Relaxed point defects in GaAlNa2O4 (P2/m)

Each is one defect in a periodic cell, named by the atoms that it adds and removes. Nearby atoms may have rearranged, and its site needn't be the most stable one. Unless it was free, the lattice is the bulk crystal's, which may come from another functional.

One Ga vacancy (Al12Ga11Na24O48, net moment 3 μB), relaxed in r2SCAN:
95
Lattice="6.7568 -5.8421 -5.2999 6.7568 5.8421 -5.2999 -11.8236 0 21.1991" pbc="T T T"
O 8.495 -2.918 -6.332
O 8.481 0 -6.322
O 8.495 2.918 -6.332
Ga 6.757 -2.969 -5.3
Al 9.286 -1.463 -5.306
Ga 6.757 0 -5.3
Al 9.286 1.463 -5.306
Ga 6.757 2.969 -5.3
O 7.649 -1.463 -4.27
O 7.649 1.463 -4.27
Na 5.943 -4.412 -2.72
Na 5.922 -1.471 -2.654
Na 3.422 0 -2.681
Na 8.45 0 -2.653
Na 5.922 1.471 -2.654
Na 5.943 4.412 -2.72
Na 3.378 -2.921 -2.65
Na 3.378 2.921 -2.65
O 4.183 -4.384 -1.044
O 4.179 -1.458 -1.033
O 1.87 0 -1.005
O 6.801 0 -1.025
O 4.179 1.458 -1.033
O 4.183 4.384 -1.044
Ga 5.078 -2.93 -0.013
Al 2.543 -1.468 0.025
Ga 5.069 0 0.006
Al 2.543 1.468 0.025
Ga 5.078 2.93 -0.013
O 3.355 -2.933 1.02
O 5.96 -1.462 1.025
O 3.368 0 1.049
O 5.96 1.462 1.025
O 3.355 2.933 1.02
O 0.98 -1.551 1.055
O 0.98 1.551 1.055
Na 1.668 0 2.605
Na 1.715 -2.952 2.68
Na 4.216 -1.454 2.657
Na 4.216 1.454 2.657
Na 1.715 2.952 2.68
O 0.045 -2.918 4.274
O 2.487 -1.457 4.272
O 0.045 0 4.27
O 5.112 0 4.289
O 2.487 1.457 4.272
O 0.045 2.918 4.274
Al 0.845 -4.384 5.3
Al 0.845 -1.454 5.3
Ga -1.687 0 5.291
Ga 3.377 0 5.308
Al 0.845 1.454 5.3
Al 0.845 4.384 5.3
O 1.645 -2.918 6.326
O -0.797 -1.457 6.327
O -3.421 0 6.311
O 1.645 0 6.329
O -0.797 1.457 6.327
O 1.645 2.918 6.326
Na -0.025 -2.952 7.92
Na -2.526 -1.454 7.942
Na -2.526 1.454 7.942
Na -0.025 2.952 7.92
Na 0.022 0 7.994
O 0.71 -1.551 9.544
O 0.71 1.551 9.544
O -1.665 -2.933 9.579
O -4.27 -1.462 9.575
O -1.678 0 9.551
O -4.27 1.462 9.575
O -1.665 2.933 9.579
Ga -3.388 -2.93 10.613
Al -0.853 -1.468 10.575
Ga -3.379 0 10.594
Al -0.853 1.468 10.575
Ga -3.388 2.93 10.613
O -2.492 -4.384 11.643
O -2.489 -1.458 11.632
O -5.111 0 11.624
O -0.18 0 11.604
O -2.489 1.458 11.632
O -2.492 4.384 11.643
Na -4.253 -4.412 13.319
Na -4.232 -1.471 13.254
Na -6.76 0 13.252
Na -1.732 0 13.281
Na -4.232 1.471 13.254
Na -4.253 4.412 13.319
O -5.959 -1.463 14.869
O -5.959 1.463 14.869
Al -7.596 -1.463 15.906
Al -7.596 1.463 15.906
O -6.805 -2.918 16.931
O -6.791 0 16.922
O -6.805 2.918 16.931
